Relaxed structures from a DFT study of Pb at the Σ7 (321)[-111] symmetric tilt grain boundary in fcc Au

They can include metastable forms and reference structures, such as a clean host or a free molecule. Learned potentials proposed many of the starting structures, and made any amorphous part.

A periodic cell (Au131Pb), relaxed in r2SCAN with the first 18 atoms held:
132
Lattice="9.5251 -4.4549 0 2.3813 8.9099 0 0 0 24.8377" pbc="T T T"
Au 8.779 -3.311 0.603
Au 6.398 1.144 0.603
Au 4.017 5.599 0.603
Au 6.603 -1.615 1.002
Au 4.222 2.84 1.002
Au 11.365 2.84 1.002
Au 4.09 -0.271 1.448
Au 1.708 4.184 1.448
Au 8.852 4.184 1.448
Au 7.662 -0.271 23.39
Au 5.28 4.184 23.39
Au 2.899 8.639 23.39
Au 10.175 -1.615 23.836
Au 7.794 2.84 23.836
Au 5.412 7.295 23.836
Au 2.826 1.144 24.235
Au 9.97 1.144 24.235
Au 7.588 5.599 24.235
Au 1.787 1.399 1.999
Au 8.931 1.4 2
Au 6.548 5.857 1.999
Au 8.942 -1.385 2.646
Au 6.56 3.071 2.642
Au 4.179 7.523 2.643
Au 6.566 0.179 3.238
Au 4.184 4.633 3.241
Au 11.328 4.638 3.235
Au 6.567 -2.717 3.675
Au 4.183 1.739 3.671
Au 1.802 6.19 3.675
Au 4.199 -1.119 4.239
Au 1.818 3.339 4.243
Au 8.959 3.338 4.238
Au 1.831 0.495 4.807
Au 8.977 0.498 4.818
Au 6.592 4.953 4.813
Au 8.96 -2.367 5.396
Au 6.57 2.084 5.383
Au 4.191 6.536 5.392
Au 6.59 -0.788 5.923
Au 4.202 3.67 5.935
Au 11.349 3.67 5.915
Au 4.202 0.808 6.432
Au 8.978 5.27 6.438
Au 1.828 5.271 6.451
Au 1.834 2.389 6.976
Au 8.98 2.404 6.97
Au 6.59 6.846 6.977
Au 1.815 -0.476 7.561
Au 8.982 -0.466 7.58
Au 6.583 3.986 7.558
Au 8.986 -3.305 8.146
Au 6.591 1.138 8.113
Au 4.202 5.602 8.15
Au 6.626 -1.705 8.662
Au 4.23 2.722 8.675
Au 11.375 2.745 8.701
Au 4.231 -0.182 9.128
Au 9.003 4.317 9.13
Au 1.868 4.278 9.161
Au 1.859 1.399 9.728
Au 8.99 1.467 9.714
Au 6.62 5.869 9.729
Au 9.048 -1.309 10.434
Au 6.612 3.063 10.354
Au 4.232 7.537 10.391
Au 6.724 0.277 10.912
Au 4.345 4.72 10.915
Au 9.071 -4.093 10.956
Au 6.587 -2.741 11.321
Au 4.265 1.595 11.337
Pb 1.689 6.014 11.665
Au 4.374 -1.141 11.81
Au 9.034 3.457 11.802
Au 2.097 3.196 11.853
Au 7.843 -1.096 13.043
Au 5.552 3.314 13
Au 3.266 7.915 13.004
Au 7.767 1.667 13.435
Au 5.306 6.074 13.381
Au 0.522 1.701 13.469
Au 3.152 0.402 13.809
Au 7.814 4.768 13.907
Au 10.169 0.166 14.027
Au 5.348 -1.366 14.442
Au 10.137 3.08 14.438
Au 3.034 3.118 14.488
Au 7.734 -3.042 15.086
Au 5.416 1.433 15.08
Au 2.974 5.906 15.059
Au 0.593 -0.153 15.669
Au 7.744 -0.149 15.7
Au 5.38 4.327 15.659
Au 7.767 2.754 16.14
Au 5.367 7.217 16.07
Au 10.13 -1.752 16.195
Au 2.991 1.129 16.668
Au 10.137 1.153 16.732
Au 7.74 5.609 16.698
Au 5.349 -0.463 17.259
Au 2.984 3.99 17.265
Au 10.116 3.996 17.279
Au 5.373 2.411 17.828
Au 3.004 6.859 17.83
Au 7.745 -2.05 17.852
Au 0.612 0.805 18.395
Au 7.752 0.824 18.39
Au 5.373 5.281 18.369
Au 2.989 -0.787 18.886
Au 10.132 -0.785 18.918
Au 7.746 3.674 18.906
Au 5.355 -2.365 19.447
Au 2.983 2.083 19.434
Au 10.129 2.094 19.457
Au 5.381 0.506 20.008
Au 3.006 4.958 20.009
Au 10.143 4.963 20.024
Au 7.752 -1.107 20.593
Au 5.37 3.345 20.581
Au 2.995 7.796 20.587
Au 0.602 1.737 21.162
Au 7.742 1.741 21.161
Au 5.362 6.193 21.157
Au 2.989 0.181 21.593
Au 10.133 0.182 21.601
Au 7.748 4.637 21.6
Au 5.362 -1.376 22.195
Au 2.984 3.075 22.192
Au 10.129 3.077 22.199
Au 7.738 -3.048 22.839
Au 5.357 1.407 22.836
Au 2.978 5.859 22.834

A periodic cell (Au131Pb), relaxed in r2SCAN with the first 18 atoms held:
132
Lattice="9.5251 -4.4549 0 2.3813 8.9099 0 0 0 24.8377" pbc="T T T"
Au 8.779 -3.311 0.603
Au 6.398 1.144 0.603
Au 4.017 5.599 0.603
Au 6.603 -1.615 1.002
Au 4.222 2.84 1.002
Au 11.365 2.84 1.002
Au 4.09 -0.271 1.448
Au 1.708 4.184 1.448
Au 8.852 4.184 1.448
Au 7.662 -0.271 23.39
Au 5.28 4.184 23.39
Au 2.899 8.639 23.39
Au 10.175 -1.615 23.836
Au 7.794 2.84 23.836
Au 5.412 7.295 23.836
Au 2.826 1.144 24.235
Au 9.97 1.144 24.235
Au 7.588 5.599 24.235
Au 1.779 1.407 2.001
Au 8.929 1.408 2.004
Au 6.543 5.86 2
Au 8.933 -1.376 2.641
Au 6.551 3.082 2.64
Au 4.166 7.539 2.634
Au 6.553 0.193 3.236
Au 4.165 4.647 3.239
Au 11.309 4.64 3.245
Au 6.544 -2.709 3.672
Au 4.164 1.752 3.674
Au 1.784 6.207 3.684
Au 4.173 -1.1 4.23
Au 1.791 3.357 4.247
Au 8.938 3.351 4.251
Au 1.797 0.52 4.813
Au 8.949 0.518 4.815
Au 6.559 4.974 4.819
Au 8.92 -2.358 5.385
Au 6.541 2.109 5.383
Au 4.158 6.569 5.38
Au 6.54 -0.767 5.909
Au 4.157 3.695 5.926
Au 11.305 3.684 5.959
Au 4.164 0.843 6.436
Au 8.922 5.291 6.44
Au 1.792 5.311 6.462
Au 1.784 2.44 6.983
Au 8.932 2.421 7
Au 6.542 6.898 6.973
Au 8.911 -0.446 7.541
Au 1.774 -0.427 7.556
Au 6.51 4.005 7.56
Au 8.922 -3.3 8.14
Au 6.536 1.157 8.117
Au 4.156 5.633 8.142
Au 6.545 -1.673 8.659
Au 4.138 2.774 8.707
Au 11.306 2.774 8.788
Au 8.929 4.339 9.126
Au 4.197 -0.084 9.161
Au 1.755 4.38 9.161
Au 8.87 1.437 9.739
Au 1.761 1.525 9.724
Au 6.558 5.904 9.691
Au 8.868 -1.351 10.327
Au 6.478 3.07 10.322
Au 4.178 7.722 10.32
Au 8.975 -4.136 11.015
Au 6.594 0.316 11.026
Pb 4.174 4.943 11.231
Au 6.485 -2.734 11.355
Au 4.055 1.649 11.482
Au 11 1.707 11.538
Au 4.267 -1.136 11.795
Au 1.785 3.353 11.794
Au 8.879 3.444 11.768
Au 8 -1.188 12.99
Au 5.682 3.273 13.03
Au 3.242 7.707 12.958
Au 0.614 1.541 13.441
Au 7.805 1.558 13.427
Au 5.481 6.121 13.63
Au 3.114 0.235 13.923
Au 10.257 0.226 13.974
Au 7.905 4.732 13.972
Au 3.068 3.032 14.342
Au 10.204 3.051 14.332
Au 5.483 -1.371 14.402
Au 7.819 -3.079 15.089
Au 5.419 1.374 15.088
Au 3.041 5.827 15.081
Au 0.638 -0.227 15.657
Au 7.802 -0.197 15.668
Au 5.391 4.228 15.702
Au 10.196 -1.759 16.114
Au 7.813 2.704 16.112
Au 5.417 7.189 16.229
Au 3.014 1.125 16.69
Au 10.168 1.124 16.698
Au 7.778 5.574 16.708
Au 10.146 3.953 17.245
Au 5.401 -0.495 17.268
Au 2.996 3.955 17.254
Au 7.789 -2.081 17.834
Au 5.4 2.367 17.846
Au 3.011 6.829 17.849
Au 0.63 0.793 18.364
Au 7.78 0.793 18.372
Au 5.389 5.241 18.394
Au 3.009 -0.796 18.933
Au 10.152 -0.81 18.896
Au 7.772 3.645 18.896
Au 5.381 -2.389 19.448
Au 2.993 2.073 19.444
Au 10.138 2.07 19.443
Au 5.402 0.489 20.017
Au 3.013 4.942 20.018
Au 10.163 4.941 20.006
Au 7.767 -1.125 20.582
Au 5.386 3.331 20.588
Au 3.002 7.789 20.588
Au 0.61 1.726 21.156
Au 7.756 1.727 21.157
Au 5.372 6.18 21.166
Au 2.998 0.179 21.605
Au 10.138 0.171 21.595
Au 7.763 4.627 21.597
Au 5.371 -1.384 22.195
Au 2.989 3.072 22.195
Au 10.134 3.072 22.194
Au 7.744 -3.05 22.832
Au 5.364 1.406 22.835
Au 2.976 5.859 22.838

A periodic cell (Au131Pb), relaxed in r2SCAN with the first 18 atoms held:
132
Lattice="9.5251 -4.4549 0 2.3813 8.9099 0 0 0 24.8377" pbc="T T T"
Au 8.779 -3.311 0.603
Au 6.398 1.144 0.603
Au 4.017 5.599 0.603
Au 6.603 -1.615 1.002
Au 4.222 2.84 1.002
Au 11.365 2.84 1.002
Au 4.09 -0.271 1.448
Au 1.708 4.184 1.448
Au 8.852 4.184 1.448
Au 7.662 -0.271 23.39
Au 5.28 4.184 23.39
Au 2.899 8.639 23.39
Au 10.175 -1.615 23.836
Au 7.794 2.84 23.836
Au 5.412 7.295 23.836
Au 2.826 1.144 24.235
Au 9.97 1.144 24.235
Au 7.588 5.599 24.235
Au 1.795 1.404 2.004
Au 8.93 1.401 1.991
Au 6.551 5.855 2
Au 8.949 -1.386 2.641
Au 6.565 3.067 2.648
Au 4.189 7.524 2.644
Au 6.578 0.179 3.239
Au 4.201 4.625 3.244
Au 11.351 4.637 3.236
Au 6.58 -2.72 3.67
Au 4.2 1.732 3.683
Au 1.823 6.184 3.661
Au 4.215 -1.117 4.238
Au 8.98 3.337 4.225
Au 1.839 3.333 4.251
Au 1.861 0.497 4.826
Au 9.001 0.506 4.796
Au 6.613 4.945 4.816
Au 8.989 -2.373 5.38
Au 6.599 2.074 5.4
Au 4.219 6.53 5.383
Au 6.621 -0.794 5.92
Au 11.389 3.647 5.904
Au 4.239 3.65 5.945
Au 1.864 5.25 6.437
Au 9.004 5.262 6.422
Au 4.24 0.808 6.465
Au 1.869 2.389 7.01
Au 9.02 2.406 6.958
Au 6.633 6.853 6.961
Au 1.874 -0.494 7.583
Au 9.01 -0.473 7.551
Au 6.637 3.968 7.578
Au 9.025 -3.335 8.094
Au 6.648 1.122 8.144
Au 4.293 5.594 8.117
Au 6.659 -1.737 8.689
Au 4.313 2.713 8.722
Au 1.929 7.144 8.654
Au 9.043 4.311 9.133
Au 4.3 -0.191 9.165
Au 1.956 4.278 9.15
Au 1.926 1.37 9.746
Au 9.053 1.469 9.678
Au 6.66 5.909 9.72
Au 6.692 3.172 10.447
Au 4.346 7.55 10.513
Pb 9.074 -1.355 10.626
Au 11.465 4.619 10.809
Au 6.719 0.424 10.937
Au 4.384 4.763 10.889
Au 6.531 -2.985 11.446
Au 4.214 1.597 11.394
Au 1.892 6.056 11.374
Au 9.223 3.219 11.848
Au 4.535 -1.128 11.862
Au 2.186 3.343 11.902
Au 5.444 3.374 13.035
Au 3.028 7.905 13.041
Au 7.608 -1.094 13.114
Au 5.24 6.175 13.345
Au 7.644 1.687 13.442
Au 0.499 1.775 13.454
Au 3.018 0.333 13.787
Au 10.12 0.263 13.814
Au 7.785 4.725 13.842
Au 5.22 -1.411 14.549
Au 10.09 3.049 14.493
Au 2.955 3.076 14.542
Au 2.923 5.873 15.014
Au 7.693 -3.056 15.074
Au 5.313 1.413 15.064
Au 5.335 4.359 15.649
Au 0.562 -0.104 15.674
Au 7.698 -0.112 15.715
Au 7.698 2.765 16.124
Au 5.268 7.21 16.111
Au 10.072 -1.686 16.158
Au 2.943 1.136 16.695
Au 10.1 1.142 16.689
Au 7.708 5.595 16.704
Au 5.307 -0.458 17.281
Au 2.948 4.003 17.271
Au 10.083 3.991 17.274
Au 7.713 -2.045 17.836
Au 5.341 2.416 17.818
Au 2.954 6.862 17.817
Au 0.576 0.823 18.387
Au 7.726 0.835 18.396
Au 5.341 5.279 18.373
Au 2.951 -0.784 18.898
Au 10.103 -0.78 18.91
Au 7.719 3.675 18.903
Au 2.958 2.092 19.443
Au 10.104 2.093 19.446
Au 5.333 -2.361 19.451
Au 5.36 0.514 20.012
Au 2.983 4.963 20.01
Au 10.122 4.966 20.016
Au 7.735 -1.106 20.586
Au 5.354 3.348 20.58
Au 2.971 7.801 20.582
Au 0.586 1.741 21.16
Au 7.73 1.742 21.163
Au 5.346 6.196 21.156
Au 2.972 0.182 21.596
Au 10.12 0.184 21.6
Au 7.734 4.639 21.599
Au 5.356 -1.372 22.197
Au 2.979 3.08 22.197
Au 10.121 3.081 22.196
Au 7.735 -3.047 22.837
Au 5.353 1.408 22.838
Au 2.974 5.862 22.833

A periodic cell (Au131Pb), relaxed in r2SCAN with the first 18 atoms held:
132
Lattice="9.5251 -4.4549 0 2.3813 8.9099 0 0 0 24.8377" pbc="T T T"
Au 8.779 -3.311 0.603
Au 6.398 1.144 0.603
Au 4.017 5.599 0.603
Au 6.603 -1.615 1.002
Au 4.222 2.84 1.002
Au 11.365 2.84 1.002
Au 4.09 -0.271 1.448
Au 1.708 4.184 1.448
Au 8.852 4.184 1.448
Au 7.662 -0.271 23.39
Au 5.28 4.184 23.39
Au 2.899 8.639 23.39
Au 10.175 -1.615 23.836
Au 7.794 2.84 23.836
Au 5.412 7.295 23.836
Au 2.826 1.144 24.235
Au 9.97 1.144 24.235
Au 7.588 5.599 24.235
Au 1.787 1.404 1.998
Au 8.923 1.404 1.997
Au 6.548 5.857 1.998
Au 8.937 -1.379 2.636
Au 6.559 3.073 2.645
Au 4.178 7.529 2.64
Au 6.557 0.185 3.241
Au 4.188 4.636 3.243
Au 11.325 4.64 3.234
Au 6.558 -2.714 3.674
Au 4.182 1.746 3.679
Au 1.798 6.198 3.653
Au 4.194 -1.109 4.238
Au 1.813 3.346 4.234
Au 8.955 3.346 4.244
Au 1.829 0.51 4.807
Au 8.962 0.511 4.803
Au 6.591 4.958 4.819
Au 8.945 -2.359 5.38
Au 6.569 2.094 5.399
Au 4.194 6.545 5.38
Au 6.569 -0.778 5.926
Au 4.205 3.683 5.946
Au 11.341 3.686 5.909
Au 4.206 0.837 6.448
Au 1.827 5.294 6.397
Au 8.962 5.275 6.451
Au 1.829 2.414 6.962
Au 8.968 2.407 6.988
Au 6.583 6.864 6.971
Au 1.823 -0.459 7.542
Au 8.938 -0.451 7.535
Au 6.581 3.986 7.582
Au 8.968 -3.3 8.125
Au 6.578 1.162 8.155
Au 4.217 5.622 8.154
Au 11.373 2.782 8.641
Au 6.6 -1.706 8.675
Au 4.227 2.786 8.728
Au 4.223 -0.151 9.132
Au 1.811 4.337 9.07
Au 9 4.293 9.162
Au 8.982 1.432 9.746
Au 1.838 1.462 9.702
Au 6.671 5.889 9.703
Au 8.959 -1.358 10.341
Au 4.253 7.633 10.385
Au 6.632 3.097 10.452
Au 6.699 0.281 10.931
Au 9.096 -4.1 10.978
Au 4.428 4.883 10.962
Au 1.862 6.178 11.264
Au 6.57 -2.822 11.405
Au 4.21 1.587 11.354
Au 4.385 -1.152 11.807
Au 9.2 3.335 11.821
Pb 2.057 3.408 11.899
Au 7.939 -1.105 12.998
Au 5.438 3.324 13.036
Au 3.15 7.765 13.029
Au 7.684 1.673 13.369
Au 0.52 1.595 13.483
Au 5.342 6.103 13.455
Au 3.078 0.282 13.846
Au 7.817 4.705 13.834
Au 10.147 0.311 14.007
Au 5.379 -1.414 14.418
Au 10.146 3.088 14.45
Au 2.995 3.022 14.621
Au 7.712 -3.045 15.071
Au 5.379 1.372 15.053
Au 2.984 5.839 15.086
Au 0.608 -0.186 15.691
Au 7.735 -0.157 15.657
Au 5.381 4.288 15.682
Au 7.756 2.722 16.095
Au 5.374 7.173 16.124
Au 10.107 -1.741 16.166
Au 2.984 1.085 16.726
Au 10.126 1.141 16.747
Au 7.74 5.569 16.681
Au 5.358 -0.496 17.25
Au 2.97 3.983 17.321
Au 10.113 3.979 17.263
Au 7.747 -2.065 17.831
Au 5.375 2.379 17.823
Au 2.997 6.847 17.85
Au 0.602 0.803 18.395
Au 7.745 0.806 18.373
Au 5.377 5.252 18.386
Au 2.989 -0.811 18.911
Au 10.12 -0.801 18.923
Au 7.747 3.65 18.891
Au 5.364 -2.384 19.44
Au 2.981 2.073 19.456
Au 10.118 2.086 19.463
Au 5.383 0.491 20.006
Au 3.002 4.957 20.032
Au 10.14 4.953 20.014
Au 7.747 -1.117 20.584
Au 5.373 3.33 20.582
Au 2.991 7.796 20.595
Au 0.597 1.732 21.167
Au 7.741 1.731 21.159
Au 5.366 6.183 21.163
Au 2.99 0.176 21.599
Au 10.127 0.178 21.604
Au 7.748 4.629 21.596
Au 5.365 -1.383 22.194
Au 2.985 3.073 22.2
Au 10.125 3.079 22.201
Au 7.737 -3.048 22.837
Au 5.358 1.404 22.835
Au 2.976 5.86 22.84

A periodic cell (Au131Pb), relaxed in r2SCAN with the first 18 atoms held:
132
Lattice="9.5251 -4.4549 0 2.3813 8.9099 0 0 0 24.8377" pbc="T T T"
Au 8.779 -3.311 0.603
Au 6.398 1.144 0.603
Au 4.017 5.599 0.603
Au 6.603 -1.615 1.002
Au 4.222 2.84 1.002
Au 11.365 2.84 1.002
Au 4.09 -0.271 1.448
Au 1.708 4.184 1.448
Au 8.852 4.184 1.448
Au 7.662 -0.271 23.39
Au 5.28 4.184 23.39
Au 2.899 8.639 23.39
Au 10.175 -1.615 23.836
Au 7.794 2.84 23.836
Au 5.412 7.295 23.836
Au 2.826 1.144 24.235
Au 9.97 1.144 24.235
Au 7.588 5.599 24.235
Au 1.785 1.4 1.999
Au 8.929 1.401 2.001
Au 6.55 5.856 2.004
Au 8.941 -1.384 2.643
Au 6.56 3.069 2.645
Au 4.18 7.52 2.643
Au 6.566 0.176 3.244
Au 4.188 4.627 3.244
Au 11.324 4.621 3.23
Au 6.562 -2.726 3.675
Au 4.182 1.731 3.673
Au 1.803 6.184 3.681
Au 4.197 -1.128 4.243
Au 1.817 3.337 4.245
Au 8.957 3.332 4.247
Au 1.819 0.493 4.801
Au 8.972 0.498 4.82
Au 6.594 4.942 4.832
Au 8.951 -2.391 5.368
Au 6.584 2.079 5.39
Au 4.192 6.527 5.388
Au 6.581 -0.806 5.927
Au 4.209 3.654 5.939
Au 11.337 3.651 5.922
Au 4.197 0.8 6.424
Au 1.819 5.257 6.457
Au 8.968 5.252 6.455
Au 1.832 2.38 6.98
Au 8.979 2.379 7.035
Au 6.602 6.837 6.997
Au 1.827 -0.48 7.541
Au 8.968 -0.51 7.557
Au 6.594 3.961 7.597
Au 8.958 -3.33 8.116
Au 6.565 1.128 8.116
Au 4.227 5.579 8.126
Au 6.585 -1.682 8.71
Au 4.227 2.698 8.697
Au 11.38 2.73 8.679
Au 1.894 4.273 9.14
Au 4.185 -0.161 9.154
Au 8.968 4.35 9.177
Au 1.789 1.4 9.731
Au 6.562 5.877 9.757
Pb 8.941 1.313 9.984
Au 8.923 -1.543 10.445
Au 6.52 3.119 10.426
Au 4.186 7.524 10.365
Au 11.41 4.652 10.924
Au 6.477 0.287 11.021
Au 4.251 4.759 10.964
Au 6.448 -2.745 11.42
Au 4.048 1.659 11.402
Au 1.841 6.147 11.51
Au 4.2 -1.123 11.841
Au 1.912 3.374 11.789
Au 9.106 3.465 11.885
Au 7.856 -1.062 13.022
Au 5.467 3.312 13.027
Au 3.208 7.897 13.047
Au 0.514 1.716 13.428
Au 7.694 1.707 13.439
Au 5.251 6.061 13.441
Au 10.177 0.335 13.864
Au 3.078 0.399 13.883
Au 7.757 4.77 13.918
Au 5.332 -1.352 14.421
Au 2.949 3.148 14.434
Au 10.134 3.113 14.457
Au 7.704 -3.016 15.062
Au 5.365 1.436 15.1
Au 2.945 5.918 15.085
Au 0.579 -0.097 15.679
Au 7.723 -0.126 15.669
Au 5.331 4.319 15.684
Au 10.104 -1.674 16.118
Au 7.736 2.772 16.139
Au 5.347 7.238 16.093
Au 2.959 1.174 16.689
Au 10.1 1.167 16.693
Au 7.714 5.628 16.698
Au 5.33 -0.45 17.26
Au 2.948 4.011 17.264
Au 10.095 4.013 17.266
Au 7.732 -2.034 17.826
Au 5.351 2.423 17.842
Au 2.977 6.883 17.831
Au 0.588 0.842 18.38
Au 7.731 0.835 18.377
Au 5.35 5.297 18.375
Au 2.968 -0.768 18.89
Au 10.109 -0.768 18.895
Au 7.731 3.687 18.903
Au 5.344 -2.352 19.445
Au 2.961 2.101 19.444
Au 10.109 2.102 19.443
Au 5.368 0.515 20.012
Au 2.988 4.972 20.01
Au 10.131 4.972 20.012
Au 7.743 -1.1 20.581
Au 5.361 3.357 20.585
Au 2.981 7.81 20.581
Au 0.589 1.747 21.157
Au 7.735 1.745 21.157
Au 5.354 6.203 21.155
Au 2.978 0.187 21.595
Au 10.124 0.187 21.596
Au 7.741 4.643 21.598
Au 5.361 -1.373 22.195
Au 2.979 3.081 22.195
Au 10.125 3.081 22.195
Au 7.737 -3.046 22.834
Au 5.355 1.408 22.834
Au 2.975 5.864 22.833

A periodic cell (Au131Pb), relaxed in r2SCAN with the first 18 atoms held:
132
Lattice="9.5251 -4.4549 0 2.3813 8.9099 0 0 0 24.8377" pbc="T T T"
Au 8.779 -3.311 0.603
Au 6.398 1.144 0.603
Au 4.017 5.599 0.603
Au 6.603 -1.615 1.002
Au 4.222 2.84 1.002
Au 11.365 2.84 1.002
Au 4.09 -0.271 1.448
Au 1.708 4.184 1.448
Au 8.852 4.184 1.448
Au 7.662 -0.271 23.39
Au 5.28 4.184 23.39
Au 2.899 8.639 23.39
Au 10.175 -1.615 23.836
Au 7.794 2.84 23.836
Au 5.412 7.295 23.836
Au 2.826 1.144 24.235
Au 9.97 1.144 24.235
Au 7.588 5.599 24.235
Au 1.787 1.398 1.989
Au 8.938 1.402 2.005
Au 6.556 5.858 2.005
Au 8.945 -1.384 2.646
Au 6.568 3.069 2.642
Au 4.187 7.522 2.646
Au 6.58 0.172 3.241
Au 4.199 4.634 3.24
Au 11.344 4.645 3.231
Au 6.581 -2.721 3.685
Au 4.193 1.726 3.658
Au 1.819 6.193 3.674
Au 1.831 3.331 4.227
Au 8.981 3.342 4.239
Au 4.213 -1.124 4.251
Au 1.853 0.505 4.801
Au 8.998 0.504 4.815
Au 6.614 4.949 4.823
Au 8.986 -2.363 5.405
Au 6.59 2.077 5.372
Au 4.21 6.53 5.394
Au 6.62 -0.796 5.937
Au 4.225 3.635 5.914
Au 11.382 3.677 5.926
Au 4.256 0.802 6.445
Au 1.856 5.254 6.445
Au 9.014 5.266 6.459
Au 1.862 2.39 6.98
Au 8.996 2.418 6.973
Au 6.641 6.83 6.999
Au 1.898 -0.475 7.526
Au 8.992 -0.404 7.576
Au 6.596 3.959 7.563
Au 6.595 1.149 8.138
Au 4.258 5.545 8.107
Au 8.984 -3.218 8.172
Au 6.619 -1.692 8.708
Au 4.254 2.707 8.714
Pb 1.96 7.24 8.959
Au 4.244 -0.198 9.181
Au 1.851 4.214 9.181
Au 8.914 4.333 9.15
Au 1.89 1.343 9.704
Au 8.934 1.472 9.764
Au 6.537 5.897 9.783
Au 8.975 -1.251 10.434
Au 6.597 3.139 10.46
Au 4.355 7.594 10.708
Au 6.671 0.347 10.947
Au 4.212 4.746 10.912
Au 9.131 -3.95 11.056
Au 6.559 -2.83 11.348
Au 4.189 1.606 11.408
Au 1.658 5.878 11.6
Au 1.979 3.172 11.839
Au 9.224 3.377 11.838
Au 4.51 -1.121 11.914
Au 7.783 -1.11 13.043
Au 5.441 3.398 13.019
Au 2.91 7.803 13.071
Au 7.65 1.697 13.369
Au 5.204 6.175 13.367
Au 0.482 1.684 13.542
Au 2.97 0.261 13.829
Au 7.761 4.784 13.804
Au 10.119 0.205 13.934
Au 5.303 -1.391 14.536
Au 2.953 3.045 14.469
Au 10.012 3.037 14.503
Au 5.302 1.409 15.024
Au 7.661 -3.056 15.091
Au 2.91 5.839 15.065
Au 5.315 4.341 15.642
Au 0.526 -0.163 15.708
Au 7.695 -0.118 15.668
Au 7.663 2.751 16.1
Au 5.292 7.199 16.108
Au 10.069 -1.716 16.185
Au 2.936 1.122 16.681
Au 10.075 1.141 16.72
Au 7.683 5.581 16.699
Au 5.307 -0.462 17.27
Au 2.935 3.975 17.263
Au 10.053 3.983 17.285
Au 7.699 -2.051 17.837
Au 5.328 2.4 17.802
Au 2.946 6.843 17.836
Au 0.566 0.81 18.393
Au 7.709 0.818 18.378
Au 5.327 5.267 18.37
Au 2.946 -0.795 18.894
Au 10.094 -0.787 18.917
Au 7.699 3.662 18.898
Au 5.322 -2.37 19.446
Au 2.951 2.08 19.438
Au 10.086 2.087 19.459
Au 5.351 0.504 20.006
Au 2.974 4.953 20.014
Au 10.111 4.96 20.02
Au 7.727 -1.111 20.585
Au 5.345 3.339 20.575
Au 2.967 7.795 20.586
Au 0.584 1.736 21.161
Au 7.72 1.736 21.159
Au 5.343 6.19 21.156
Au 2.972 0.177 21.595
Au 10.114 0.18 21.603
Au 7.727 4.632 21.598
Au 5.356 -1.375 22.196
Au 2.977 3.075 22.194
Au 10.118 3.08 22.2
Au 7.732 -3.047 22.836
Au 5.352 1.408 22.835
Au 2.973 5.859 22.835

A periodic cell (Au131Pb), relaxed in r2SCAN with the first 18 atoms held:
132
Lattice="9.5251 -4.4549 0 2.3813 8.9099 0 0 0 24.8377" pbc="T T T"
Au 8.779 -3.311 0.603
Au 6.398 1.144 0.603
Au 4.017 5.599 0.603
Au 6.603 -1.615 1.002
Au 4.222 2.84 1.002
Au 11.365 2.84 1.002
Au 4.09 -0.271 1.448
Au 1.708 4.184 1.448
Au 8.852 4.184 1.448
Au 7.662 -0.271 23.39
Au 5.28 4.184 23.39
Au 2.899 8.639 23.39
Au 10.175 -1.615 23.836
Au 7.794 2.84 23.836
Au 5.412 7.295 23.836
Au 2.826 1.144 24.235
Au 9.97 1.144 24.235
Au 7.588 5.599 24.235
Au 1.784 1.404 1.997
Au 8.924 1.403 2.001
Au 6.549 5.853 2.002
Au 8.939 -1.384 2.643
Au 4.178 7.526 2.628
Au 6.561 3.069 2.652
Au 6.559 0.18 3.239
Au 4.188 4.634 3.246
Au 11.32 4.635 3.244
Au 1.8 6.2 3.645
Au 6.558 -2.724 3.674
Au 4.182 1.74 3.676
Au 4.187 -1.121 4.231
Au 1.812 3.336 4.233
Au 8.957 3.337 4.263
Au 1.819 0.488 4.796
Au 8.963 0.505 4.811
Au 6.589 4.95 4.827
Au 8.94 -2.367 5.389
Au 6.571 2.083 5.404
Au 4.191 6.551 5.38
Au 6.556 -0.795 5.913
Au 4.189 3.668 5.943
Au 11.335 3.685 5.95
Au 4.193 0.802 6.437
Au 1.819 5.299 6.386
Au 8.964 5.268 6.463
Au 1.819 2.368 6.965
Au 8.98 2.399 7.025
Au 6.594 6.855 6.985
Au 1.785 -0.464 7.568
Au 8.903 -0.455 7.551
Au 6.575 3.975 7.579
Au 6.573 1.123 8.137
Au 4.229 5.625 8.117
Au 8.946 -3.241 8.168
Au 6.547 -1.706 8.718
Au 4.238 2.699 8.687
Au 11.306 2.852 8.757
Au 4.17 -0.165 9.151
Pb 1.815 4.339 9.209
Au 8.927 4.342 9.177
Au 1.779 1.355 9.808
Au 8.873 1.454 9.802
Au 6.544 5.877 9.762
Au 6.524 3.108 10.426
Au 4.134 7.496 10.383
Au 8.869 -1.383 10.456
Au 8.983 -4.143 11.013
Au 6.59 0.302 10.975
Au 4.284 4.801 11.068
Au 6.438 -2.779 11.443
Au 4.126 1.658 11.37
Au 1.672 6.131 11.563
Au 4.25 -1.096 11.817
Au 9.035 3.39 11.819
Au 1.988 3.323 11.902
Au 7.844 -1.097 13.046
Au 3.214 7.823 13.02
Au 5.482 3.301 13.062
Au 0.492 1.653 13.427
Au 7.69 1.659 13.437
Au 5.327 6.084 13.473
Au 10.171 0.28 13.906
Au 3.069 0.366 13.872
Au 7.798 4.73 13.912
Au 5.335 -1.376 14.428
Au 10.143 3.083 14.406
Au 2.975 3.103 14.512
Au 7.713 -3.048 15.078
Au 5.364 1.403 15.107
Au 2.961 5.885 15.078
Au 0.583 -0.146 15.665
Au 7.727 -0.149 15.684
Au 5.353 4.306 15.702
Au 10.105 -1.713 16.121
Au 7.75 2.747 16.128
Au 5.353 7.213 16.122
Au 2.961 1.139 16.701
Au 10.111 1.146 16.694
Au 7.727 5.601 16.7
Au 5.338 -0.475 17.27
Au 2.954 3.995 17.283
Au 10.104 3.982 17.257
Au 7.74 -2.057 17.834
Au 5.36 2.401 17.846
Au 2.982 6.862 17.833
Au 0.592 0.819 18.375
Au 7.739 0.818 18.381
Au 5.359 5.276 18.39
Au 2.971 -0.785 18.904
Au 10.112 -0.787 18.899
Au 7.739 3.667 18.9
Au 5.35 -2.369 19.448
Au 2.964 2.087 19.448
Au 10.115 2.087 19.442
Au 5.372 0.503 20.017
Au 2.991 4.96 20.017
Au 10.136 4.957 20.01
Au 7.745 -1.111 20.585
Au 5.367 3.344 20.589
Au 2.984 7.8 20.584
Au 0.592 1.738 21.158
Au 7.739 1.737 21.16
Au 5.358 6.193 21.163
Au 2.98 0.182 21.599
Au 10.125 0.181 21.597
Au 7.747 4.634 21.598
Au 5.363 -1.378 22.197
Au 2.981 3.078 22.196
Au 10.127 3.078 22.194
Au 7.737 -3.048 22.834
Au 5.356 1.406 22.838
Au 2.974 5.862 22.835
